Relaxed surfaces of LaBN2 (P21)

Miller indices refer to the conventional cell with roughly a = 3.7 Å, b = 4.4 Å, c = 6.5 Å, beta = 104.1°. A slab's termination, or an adsorbate's site, needn't be the most stable one. Unless it was free, the lattice is the bulk crystal's, which may come from another functional.

A (100) slab (6 B, 6 La and 12 N atoms), relaxed in r2SCAN+rVV10:
24
Lattice="4.364 0 0 0 6.5867 0 0 0 25.9448" pbc="T T F"
B 4.042 0.982 8.09
N 0.469 6.494 8.097
N 3.474 2.132 8.504
La 3.605 4.563 8.742
La 1.509 1.505 9.943
N 1.08 3.948 10.361
N 2.833 5.691 10.705
B 1.45 5.256 10.878
B 3.65 0.07 11.461
N 0.657 6.214 11.646
N 3.271 1.381 11.943
La 3.591 3.774 12.306
La 1.409 0.865 13.638
N 1.089 3.257 14.002
N 2.839 5.012 14.299
B 1.468 4.569 14.484
B 3.632 5.969 15.067
N 0.651 5.535 15.24
N 3.262 0.691 15.584
La 3.691 3.134 16.002
La 1.423 0.076 17.203
N 1.292 2.507 17.44
N 2.651 4.731 17.848
B 1.86 3.657 17.855

A (001) slab (4 B, 4 La and 8 N atoms), relaxed in r2SCAN+rVV10:
16
Lattice="3.6723 0 0 0 4.364 0 0 0 26.4057" pbc="T T F"
N 2.047 1.033 7.885
La 0.269 3.759 8.079
B 2.31 1.491 9.22
N 2.017 2.868 9.64
N 2.966 0.683 10.279
B 2.634 3.681 10.701
La 1.03 1.444 11.877
N 2.831 3.342 12.097
N 1.021 1.16 14.309
La 2.821 3.626 14.529
B 1.217 1.499 15.704
N 0.886 2.865 16.127
N 1.834 0.686 16.766
B 1.541 3.673 17.186
La 3.582 1.577 18.327
N 1.804 3.215 18.521
